Relaxed point defects in Sc2Ti6C7 (C2/m)

Each is one defect in a periodic cell, named by the atoms that it adds and removes. Nearby atoms may have rearranged, and its site needn't be the most stable one. Unless it was free, the lattice is the bulk crystal's, which may come from another functional.

One interstitial H atom (C21HSc6Ti18, net moment 1.8 μB), relaxed in r2SCAN with the lattice free:
46
Lattice="0 -9.29 0 5.1317 13.9351 0.0127 8.4584 27.8701 10.8224" pbc="T T T"
Sc 3.657 3.086 0.758
Sc 3.658 6.189 0.765
Sc 3.657 9.293 0.758
C 2.264 -1.552 1.433
C 2.261 1.544 1.43
C 2.264 4.64 1.433
Ti 6.13 10.834 2.27
Ti 6.134 13.932 2.28
Ti 6.134 17.026 2.28
C 4.717 6.189 2.776
C 4.717 9.286 2.773
C 4.717 12.382 2.773
Ti 3.329 4.641 3.447
Ti 3.329 7.737 3.447
Ti 3.33 1.544 3.452
C 7.039 13.931 4.104
C 7.039 17.027 4.104
C 7.038 20.124 4.101
Ti 5.632 9.286 4.785
Ti 5.632 12.382 4.785
Ti 5.633 15.479 4.79
C 4.236 7.738 5.402
C 4.236 10.834 5.402
C 4.236 13.93 5.402
Ti 7.972 17.027 6.033
Ti 7.971 20.124 6.028
Ti 7.972 23.221 6.033
C 6.566 12.382 6.714
C 6.567 15.479 6.717
C 6.566 18.576 6.714
Ti 10.274 24.769 7.366
Ti 10.276 27.866 7.371
Ti 10.276 30.962 7.371
C 8.887 20.124 8.042
C 8.887 23.221 8.045
C 8.887 26.317 8.045
Ti 7.475 15.479 8.548
Ti 7.471 18.577 8.538
Ti 7.471 21.671 8.538
C 11.34 27.865 9.385
C 11.34 30.963 9.385
C 11.344 34.059 9.388
Sc 9.947 23.228 10.059
Sc 9.947 26.311 10.059
Sc 9.947 29.414 10.052
H 8.466 24.769 10.814
